Relaxed crystal structures

Ag2CuPO4 (P1), relaxed in HSE06:
{"group": "P1", "cell": {"a": 4.908, "b": 4.979, "c": 5.542, "alpha": 62.98, "beta": 64.61, "gamma": 86.37}, "sites": [["Ag", "1a", 0, 0, 0], ["Ag", "1a", 0.2549, 0.7756, 0.5004], ["Cu", "1a", 0.423, 0.6078, 0.0264], ["P", "1a", 0.7187, 0.2343, 0.5039], ["O", "1a", 0.0185, 0.4565, 0.3387], ["O", "1a", 0.4614, 0.3426, 0.701], ["O", "1a", 0.6398, 0.2068, 0.2745], ["O", "1a", 0.7707, 0.9151, 0.7125]]}

LaCdPO (R-3m), relaxed in HSE06:
{"group": "R-3m", "cell": {"a": 4.186, "c": 32.152}, "sites": [["La", "6c", 0, 0, 0.1208], ["Cd", "6c", 0, 0, 0.3025], ["P", "6c", 0, 0, 0.3908], ["O", "6c", 0, 0, 0.1934]]}

LaCdPO (P4/nmm), relaxed in HSE06:
{"group": "P4/nmm", "origin": 2, "cell": {"a": 4.176, "c": 9.138}, "sites": [["La", "2c", 0.25, 0.25, 0.1275], ["Cd", "2b", 0.75, 0.25, 0.5], ["P", "2c", 0.25, 0.25, 0.6839], ["O", "2a", 0.75, 0.25, 0]]}
